Relaxed structures: R-3c Zr3O(0001) on R-3m Sb2Te3(0001)

4 cells of Zr3O(0001) on 7 of Sb2Te3(0001), with [11-20] along [41-50]; the film is strained by +0.4% and +0.4% in the plane and −0.1% along its normal. The learned potential PET-MAD placed the film on the substrate, for up to three pairs of terminations. DFT then relaxed up to 6 Å on each side of the interface, with the rest of the substrate held and the rest of the film rigid, and the same atoms of each slab alone.

The interface (20 O, 42 Sb, 63 Te and 60 Zr atoms), relaxed in r2SCAN+rVV10:
185
Lattice="-2.141 11.1251 0 -8.5641 -7.4168 0 0 0 56" pbc="T T F"
Te -6.418 -3.708 6.856
Te -8.559 0 6.856
Te -4.277 0 6.856
Te -10.7 3.709 6.856
Te -6.418 3.709 6.856
Te -2.136 3.709 6.856
Te -4.277 7.417 6.856
Sb -8.56 -2.469 8.548
Sb -4.278 -2.469 8.548
Sb -6.419 1.239 8.548
Sb -2.137 1.239 8.548
Sb -8.56 4.948 8.548
Sb -4.278 4.948 8.548
Sb -2.137 8.656 8.548
Te -8.562 -4.942 10.52
Te -6.421 -1.234 10.52
Te -2.139 -1.234 10.52
Te -8.562 2.474 10.52
Te -4.28 2.474 10.52
Te -6.421 6.183 10.52
Te -2.139 6.183 10.52
Sb -6.423 -3.708 12.487
Sb -8.564 0 12.487
Sb -4.282 0 12.487
Sb 0 0 12.487
Sb -6.423 3.708 12.487
Sb -2.141 3.708 12.487
Sb -4.282 7.417 12.487
Te -8.564 -2.472 14.188
Te -4.282 -2.472 14.188
Te -6.423 1.236 14.188
Te -2.141 1.236 14.188
Te -8.564 4.944 14.188
Te -4.282 4.944 14.188
Te -2.141 8.653 14.188
Te -8.564 -4.945 17.217
Te -6.423 -1.236 17.217
Te -2.141 -1.236 17.217
Te -8.564 2.472 17.217
Te -4.282 2.472 17.217
Te -6.423 6.181 17.217
Te -2.141 6.181 17.217
Sb -6.423 -3.708 18.919
Sb -8.564 0 18.919
Sb -4.282 0 18.919
Sb 0 0 18.919
Sb -6.423 3.708 18.919
Sb -2.141 3.708 18.919
Sb -4.282 7.417 18.919
Te -8.564 -2.472 20.892
Te -4.282 -2.472 20.892
Te -6.423 1.236 20.892
Te -2.141 1.236 20.892
Te -8.564 4.944 20.892
Te -4.282 4.944 20.892
Te -2.141 8.653 20.892
Sb -8.564 -4.945 22.866
Sb -6.423 -1.236 22.866
Sb -2.141 -1.236 22.866
Sb -8.564 2.472 22.866
Sb -4.282 2.472 22.866
Sb -6.423 6.181 22.866
Sb -2.141 6.181 22.866
Te -6.423 -3.708 24.567
Te -8.564 0 24.567
Te -4.282 0 24.567
Te 0 0 24.567
Te -6.423 3.708 24.567
Te -2.141 3.708 24.567
Te -4.282 7.417 24.567
Te -8.564 -2.472 27.596
Te -4.282 -2.472 27.596
Te -6.423 1.236 27.596
Te -2.141 1.236 27.596
Te -8.564 4.944 27.596
Te -4.282 4.944 27.596
Te -2.141 8.653 27.596
Sb -8.564 -4.945 29.297
Sb -6.423 -1.236 29.297
Sb -2.141 -1.236 29.297
Sb -8.564 2.472 29.297
Sb -4.282 2.472 29.297
Sb -6.423 6.181 29.297
Sb -2.141 6.181 29.297
Te -4.317 -0.078 31.15
Te -6.388 3.736 31.247
Te -6.429 -3.701 31.305
Te -8.585 -0.026 31.349
Te -0.075 0.002 31.332
Te -2.126 3.644 31.332
Te -4.233 7.461 31.295
Sb -2.054 8.636 32.835
Sb -6.983 -5.873 33.262
Sb -8.621 -3.494 33.328
Sb -3.155 1.197 33.469
Sb -5.9 1.57 33.507
Sb -4.887 5.486 33.493
Sb -4.038 -3.226 33.617
Te -9.729 3.275 35.716
Te -6.017 3.752 35.729
Te -2.712 -1.145 35.844
Te -7.149 -0.382 35.755
Te -1.749 2.693 35.844
Te -2.279 6.466 35.768
Te -5.974 -3.957 35.869
Zr -8.053 -5.623 37.789
Zr -9.093 0.057 37.856
Zr -7.906 2.959 37.93
Zr -2.739 9.769 37.939
Zr -7.058 -2.406 38.001
Zr -5.741 0.588 38.001
Zr -2.566 0.942 38.007
Zr -1.51 4.505 37.989
Zr -6.869 5.822 38.025
Zr -4.015 -2.158 38.088
Zr -4.463 3.591 38.053
Zr -3.856 6.752 38.058
O -8.352 -3.795 39.199
O -9.442 1.756 39.233
O -4.071 -0.199 39.267
O -5.106 5.354 39.326
Zr -1.221 2.424 40.437
Zr -6.585 -4.481 40.455
Zr -2.349 -0.87 40.516
Zr -7.687 1.046 40.487
Zr -9.732 3.592 40.454
Zr -2.28 7.93 40.511
Zr -8.668 -1.988 40.578
Zr -5.527 -1.318 40.578
Zr -4.339 1.665 40.557
Zr -6.547 4.156 40.562
Zr -3.376 4.774 40.598
Zr -5.462 7.189 40.596
O -7.281 -0.745 41.828
O -2.967 2.925 41.821
O -8.356 4.808 41.784
O -4.056 8.485 41.82
Zr -7.979 -5.756 43.111
Zr -6.883 -2.592 43.111
Zr -3.697 -2.048 43.111
Zr -9.049 -0.194 43.111
Zr -5.89 0.484 43.112
Zr -2.601 1.117 43.111
Zr -7.954 2.971 43.111
Zr -4.767 3.515 43.111
Zr -1.608 4.193 43.112
Zr -6.961 6.047 43.112
Zr -3.671 6.679 43.111
Zr -2.679 9.755 43.112
O -5.132 -3.238 44.404
O -0.85 0.471 44.404
O -6.203 2.325 44.404
O -1.921 6.033 44.404
Zr -6.574 -4.423 45.684
Zr -8.743 -2.046 45.684
Zr -5.438 -1.403 45.688
Zr -2.292 -0.715 45.684
Zr -7.644 1.139 45.684
Zr -4.461 1.663 45.684
Zr -1.156 2.305 45.688
Zr -9.814 3.517 45.684
Zr -6.509 4.159 45.688
Zr -3.362 4.848 45.684
Zr -5.532 7.225 45.684
Zr -2.227 7.868 45.688
O -8.342 -3.857 46.93
O -4.06 -0.149 46.93
O -9.412 1.705 46.93
O -5.13 5.414 46.93
Zr -7.915 -5.715 48.2
Zr -6.96 -2.556 48.205
Zr -3.633 -2.006 48.2
Zr -8.986 -0.152 48.2
Zr -5.882 0.398 48.198
Zr -2.678 1.153 48.205
Zr -8.031 3.007 48.205
Zr -4.704 3.556 48.2
Zr -1.6 4.106 48.198
Zr -6.953 5.96 48.198
Zr -3.748 6.715 48.205
Zr -2.671 9.668 48.198
O -7.273 -0.768 49.204
O -2.991 2.94 49.204
O -8.344 4.794 49.204
O -4.062 8.503 49.204

The strained slab of R-3c Zr3O(0001) alone (20 O and 60 Zr atoms), relaxed in r2SCAN+rVV10:
80
Lattice="-2.141 11.1251 0 -8.5641 -7.4168 0 0 0 25.6" pbc="T T F"
Zr -8.047 -5.788 7.212
Zr -6.961 -2.743 7.207
Zr -3.765 -2.08 7.212
Zr -9.118 -0.226 7.212
Zr -5.872 0.377 7.208
Zr -2.678 0.965 7.207
Zr -8.031 2.819 7.207
Zr -4.836 3.482 7.212
Zr -1.59 4.086 7.208
Zr -6.942 5.94 7.208
Zr -3.749 6.528 7.207
Zr -2.661 9.648 7.208
O -8.386 -3.953 8.463
O -4.104 -0.245 8.463
O -9.457 1.609 8.463
O -5.175 5.318 8.463
Zr -6.635 -4.611 9.698
Zr -8.689 -2.104 9.691
Zr -5.553 -1.428 9.698
Zr -2.353 -0.903 9.699
Zr -7.705 0.951 9.699
Zr -4.407 1.604 9.692
Zr -1.271 2.28 9.698
Zr -9.76 3.459 9.691
Zr -6.624 4.134 9.698
Zr -3.423 4.66 9.698
Zr -5.477 7.167 9.692
Zr -2.342 7.843 9.698
O -7.316 -0.861 11
O -3.033 2.848 11
O -8.386 4.702 11
O -4.104 8.41 11
Zr -8.019 -5.85 12.307
Zr -6.923 -2.685 12.307
Zr -3.736 -2.142 12.307
Zr -9.089 -0.288 12.307
Zr -5.93 0.39 12.307
Zr -2.641 1.023 12.307
Zr -7.994 2.877 12.307
Zr -4.807 3.421 12.307
Zr -1.648 4.099 12.307
Zr -7.001 5.953 12.307
Zr -3.711 6.585 12.307
Zr -2.718 9.661 12.307
O -5.172 -3.332 13.6
O -0.89 0.377 13.6
O -6.243 2.231 13.6
O -1.961 5.939 13.6
Zr -6.614 -4.517 14.879
Zr -8.783 -2.14 14.88
Zr -5.478 -1.497 14.883
Zr -2.331 -0.809 14.879
Zr -7.684 1.045 14.879
Zr -4.501 1.569 14.88
Zr -1.196 2.211 14.883
Zr -9.854 3.423 14.88
Zr -6.549 4.066 14.883
Zr -3.402 4.754 14.879
Zr -5.572 7.131 14.88
Zr -2.267 7.774 14.883
O -8.382 -3.951 16.125
O -4.1 -0.243 16.125
O -9.452 1.612 16.125
O -5.17 5.32 16.125
Zr -7.955 -5.809 17.395
Zr -7 -2.65 17.4
Zr -3.673 -2.1 17.395
Zr -9.026 -0.246 17.395
Zr -5.922 0.304 17.393
Zr -2.718 1.059 17.4
Zr -8.07 2.913 17.4
Zr -4.744 3.462 17.395
Zr -1.64 4.012 17.393
Zr -6.993 5.866 17.393
Zr -3.788 6.621 17.4
Zr -2.711 9.575 17.393
O -7.313 -0.862 18.4
O -3.031 2.846 18.4
O -8.384 4.701 18.4
O -4.102 8.409 18.4

The interface (20 O, 42 Sb, 63 Te and 60 Zr atoms), relaxed in r2SCAN+rVV10:
185
Lattice="-2.141 11.1251 0 -8.5641 -7.4168 0 0 0 56" pbc="T T F"
Te -6.418 -3.708 7.316
Te -8.559 0 7.316
Te -4.277 0 7.316
Te -10.7 3.709 7.316
Te -6.418 3.709 7.316
Te -2.136 3.709 7.316
Te -4.277 7.417 7.316
Sb -8.56 -2.469 9.008
Sb -4.278 -2.469 9.008
Sb -6.419 1.239 9.008
Sb -2.137 1.239 9.008
Sb -8.56 4.948 9.008
Sb -4.278 4.948 9.008
Sb -2.137 8.656 9.008
Te -8.562 -4.942 10.98
Te -6.421 -1.234 10.98
Te -2.139 -1.234 10.98
Te -8.562 2.474 10.98
Te -4.28 2.474 10.98
Te -6.421 6.183 10.98
Te -2.139 6.183 10.98
Sb -6.423 -3.708 12.947
Sb -8.564 0 12.947
Sb -4.282 0 12.947
Sb 0 0 12.947
Sb -6.423 3.708 12.947
Sb -2.141 3.708 12.947
Sb -4.282 7.417 12.947
Te -8.564 -2.472 14.649
Te -4.282 -2.472 14.649
Te -6.423 1.236 14.649
Te -2.141 1.236 14.649
Te -8.564 4.944 14.649
Te -4.282 4.944 14.649
Te -2.141 8.653 14.649
Te -8.564 -4.945 17.677
Te -6.423 -1.236 17.677
Te -2.141 -1.236 17.677
Te -8.564 2.472 17.677
Te -4.282 2.472 17.677
Te -6.423 6.181 17.677
Te -2.141 6.181 17.677
Sb -6.423 -3.708 19.379
Sb -8.564 0 19.379
Sb -4.282 0 19.379
Sb 0 0 19.379
Sb -6.423 3.708 19.379
Sb -2.141 3.708 19.379
Sb -4.282 7.417 19.379
Te -8.564 -2.472 21.352
Te -4.282 -2.472 21.352
Te -6.423 1.236 21.352
Te -2.141 1.236 21.352
Te -8.564 4.944 21.352
Te -4.282 4.944 21.352
Te -2.141 8.653 21.352
Sb -8.564 -4.945 23.326
Sb -6.423 -1.236 23.326
Sb -2.141 -1.236 23.326
Sb -8.564 2.472 23.326
Sb -4.282 2.472 23.326
Sb -6.423 6.181 23.326
Sb -2.141 6.181 23.326
Te -6.423 -3.708 25.027
Te -8.564 0 25.027
Te -4.282 0 25.027
Te 0 0 25.027
Te -6.423 3.708 25.027
Te -2.141 3.708 25.027
Te -4.282 7.417 25.027
Te -8.564 -2.472 28.056
Te -4.282 -2.472 28.056
Te -6.423 1.236 28.056
Te -2.141 1.236 28.056
Te -8.564 4.944 28.056
Te -4.282 4.944 28.056
Te -2.141 8.653 28.056
Sb -8.564 -4.945 29.758
Sb -6.423 -1.236 29.758
Sb -2.141 -1.236 29.758
Sb -8.564 2.472 29.758
Sb -4.282 2.472 29.758
Sb -6.423 6.181 29.758
Sb -2.141 6.181 29.758
Te -2.155 11.091 31.436
Te -4.295 0.047 31.705
Te -4.314 7.465 31.679
Te -6.456 3.686 31.804
Te -2.126 3.754 31.776
Te -6.43 -3.712 31.87
Te -8.571 -0.037 31.908
Sb -6.375 1.236 33.27
Sb -8.558 -2.73 33.48
Sb -1.505 0.885 33.861
Sb -9.292 4.558 33.92
Sb -2.157 9.458 33.917
Sb -4.431 -2.609 34.203
Sb -5.204 5.942 34.434
Te -6.503 -1.446 36.069
Te -6.83 4.207 36.12
Te -3.226 7.149 36.107
Te -7.484 -4.672 36.21
Te -3.072 -0.854 36.167
Te -8.624 1.084 36.204
Te -2.64 2.654 36.203
O -2.141 10.854 37.448
O -9.563 -2.123 37.519
O -5.357 1.553 37.514
O -6.412 7.156 37.495
Zr -7.874 -2.768 38.43
Zr -4.586 -2.187 38.404
Zr -9.897 -0.336 38.443
Zr -6.738 0.434 38.43
Zr -3.618 0.936 38.435
Zr -0.378 1.534 38.386
Zr -8.999 2.856 38.426
Zr -7.809 5.94 38.428
Zr -4.741 6.462 38.434
Zr -3.506 9.626 38.388
Zr -5.546 3.353 38.464
Zr -2.443 4.205 38.472
O -7.496 -4.606 39.702
O -3.188 -0.923 39.695
O -8.54 0.986 39.715
O -4.253 4.67 39.757
Zr -6.1 -3.356 40.989
Zr -8.155 -0.851 40.989
Zr -4.965 -0.336 40.979
Zr -1.811 0.332 40.987
Zr -7.175 2.225 40.986
Zr -3.859 2.84 41.012
Zr -0.684 3.373 40.994
Zr -9.252 4.711 40.99
Zr -6.043 5.232 41.005
Zr -2.886 5.932 41.009
Zr -4.944 8.406 40.986
Zr -1.753 8.951 40.991
O -6.407 -1.512 42.282
O -2.122 2.185 42.286
O -7.487 4.056 42.286
O -3.194 7.765 42.287
Zr -7.843 -2.703 43.584
Zr -4.657 -2.16 43.584
Zr -6.721 0.327 43.584
Zr -3.561 1.005 43.584
Zr -0.375 1.549 43.584
Zr -8.914 2.859 43.584
Zr -5.728 3.403 43.584
Zr -2.439 4.035 43.584
Zr -7.792 5.889 43.584
Zr -4.632 6.568 43.584
Zr -1.446 7.111 43.584
Zr -3.51 9.598 43.584
O -5.342 1.58 44.881
O -1.06 5.289 44.881
O -6.413 7.143 44.881
O -2.131 10.851 44.881
Zr -9.214 -3.951 46.158
Zr -6.045 -3.42 46.168
Zr -8.242 -0.87 46.159
Zr -4.932 -0.242 46.158
Zr -1.763 0.289 46.168
Zr -10.285 1.612 46.158
Zr -7.115 2.143 46.168
Zr -3.96 2.838 46.159
Zr -9.312 4.693 46.159
Zr -6.003 5.32 46.158
Zr -2.833 5.851 46.168
Zr -5.03 8.401 46.159
O -7.481 -4.604 47.398
O -3.199 -0.896 47.398
O -8.552 0.958 47.398
O -4.27 4.667 47.398
Zr -7.838 -2.776 48.69
Zr -4.604 -2.116 48.69
Zr -6.777 0.337 48.687
Zr -3.555 0.932 48.69
Zr -0.321 1.592 48.69
Zr -8.908 2.787 48.69
Zr -5.674 3.446 48.69
Zr -2.495 4.046 48.687
Zr -7.847 5.9 48.687
Zr -4.626 6.495 48.69
Zr -1.392 7.155 48.69
Zr -3.565 9.608 48.687

The strained slab of R-3c Zr3O(0001) alone (20 O and 60 Zr atoms), relaxed in r2SCAN+rVV10:
80
Lattice="-2.141 11.1251 0 -8.5641 -7.4168 0 0 0 25.6" pbc="T T F"
O -5.374 1.605 7.177
O -1.091 5.314 7.177
O -6.444 7.168 7.177
O -2.162 10.876 7.177
Zr -7.956 -2.744 8.178
Zr -4.615 -2.166 8.178
Zr -6.777 0.448 8.174
Zr -3.675 0.965 8.178
Zr -0.333 1.543 8.178
Zr -9.027 2.819 8.178
Zr -5.685 3.397 8.178
Zr -2.494 4.156 8.174
Zr -7.847 6.01 8.174
Zr -4.745 6.527 8.178
Zr -1.403 7.105 8.178
Zr -3.565 9.719 8.174
O -7.52 -4.581 9.459
O -3.238 -0.872 9.459
O -8.591 0.982 9.459
O -4.308 4.69 9.459
Zr -6.13 -3.328 10.697
Zr -8.2 -0.844 10.697
Zr -5.016 -0.293 10.695
Zr -1.848 0.38 10.697
Zr -7.201 2.234 10.697
Zr -3.918 2.864 10.697
Zr -0.734 3.415 10.696
Zr -9.271 4.718 10.697
Zr -6.086 5.269 10.696
Zr -2.919 5.943 10.697
Zr -4.989 8.426 10.697
Zr -1.804 8.978 10.695
O -6.448 -1.487 11.993
O -2.166 2.222 11.993
O -7.518 4.076 11.993
O -3.236 7.784 11.993
Zr -7.884 -2.678 13.293
Zr -4.698 -2.135 13.293
Zr -6.762 0.352 13.293
Zr -3.602 1.031 13.293
Zr -0.416 1.574 13.293
Zr -8.955 2.885 13.293
Zr -5.769 3.428 13.293
Zr -2.48 4.06 13.293
Zr -7.833 5.914 13.293
Zr -4.673 6.593 13.293
Zr -1.487 7.136 13.293
Zr -3.55 9.623 13.293
O -5.383 1.606 14.589
O -1.101 5.314 14.589
O -6.454 7.168 14.589
O -2.172 10.877 14.589
Zr -6.085 -3.394 15.877
Zr -8.283 -0.845 15.868
Zr -4.973 -0.217 15.867
Zr -1.803 0.314 15.877
Zr -7.156 2.168 15.877
Zr -4.001 2.864 15.868
Zr -0.691 3.491 15.867
Zr -9.353 4.718 15.868
Zr -6.043 5.345 15.867
Zr -2.874 5.877 15.877
Zr -5.071 8.426 15.868
Zr -1.761 9.054 15.867
O -7.522 -4.579 17.107
O -3.24 -0.871 17.107
O -8.593 0.983 17.107
O -4.311 4.692 17.107
Zr -7.878 -2.751 18.398
Zr -4.644 -2.091 18.398
Zr -6.818 0.362 18.395
Zr -3.596 0.958 18.398
Zr -0.362 1.617 18.398
Zr -8.949 2.812 18.398
Zr -5.715 3.471 18.398
Zr -2.535 4.071 18.395
Zr -7.888 5.925 18.395
Zr -4.667 6.52 18.398
Zr -1.433 7.18 18.398
Zr -3.606 9.633 18.395
